Relaxed crystal structures

SrHg4 (Imma), relaxed in r2SCAN:
{"group": "Imma", "cell": {"a": 5.035, "b": 6.839, "c": 15.605}, "sites": [["Sr", "4e", 0, 0.25, 0.3844], ["Hg", "4a", 0, 0, 0], ["Hg", "4e", 0, 0.25, 0.599], ["Hg", "8h", 0, 0.0223, 0.8032]]}

SrCd4 (Imma), relaxed in r2SCAN:
{"group": "Imma", "cell": {"a": 4.871, "b": 7.272, "c": 14.912}, "sites": [["Sr", "4e", 0, 0.25, 0.3835], ["Cd", "4a", 0, 0, 0], ["Cd", "4e", 0, 0.25, 0.614], ["Cd", "8h", 0, 0.0374, 0.805]]}

SrCd4 (I4/mmm), relaxed in r2SCAN:
{"group": "I4/mmm", "cell": {"a": 4.641, "c": 12.427}, "sites": [["Sr", "2a", 0, 0, 0], ["Cd", "4d", 0, 0.5, 0.25], ["Cd", "4e", 0, 0, 0.388]]}

SrMg4 (I4/mmm), relaxed in r2SCAN:
{"group": "I4/mmm", "cell": {"a": 4.63, "c": 13.915}, "sites": [["Sr", "2a", 0, 0, 0], ["Mg", "4d", 0, 0.5, 0.25], ["Mg", "4e", 0, 0, 0.3934]]}

SrIn4 (Imma), relaxed in r2SCAN:
{"group": "Imma", "cell": {"a": 4.957, "b": 7.3, "c": 15.484}, "sites": [["Sr", "4e", 0, 0.25, 0.3804], ["In", "4a", 0, 0, 0], ["In", "4e", 0, 0.25, 0.6022], ["In", "8h", 0, 0.041, 0.8034]]}

SrSn4 (Cmcm), relaxed in r2SCAN:
{"group": "Cmcm", "cell": {"a": 4.637, "b": 17.473, "c": 7.155}, "sites": [["Sr", "4c", 0, 0.1122, 0.25], ["Sn", "4c", 0, 0.9109, 0.25], ["Sn", "4b", 0, 0.5, 0], ["Sn", "8f", 0, 0.3045, 0.0472]]}
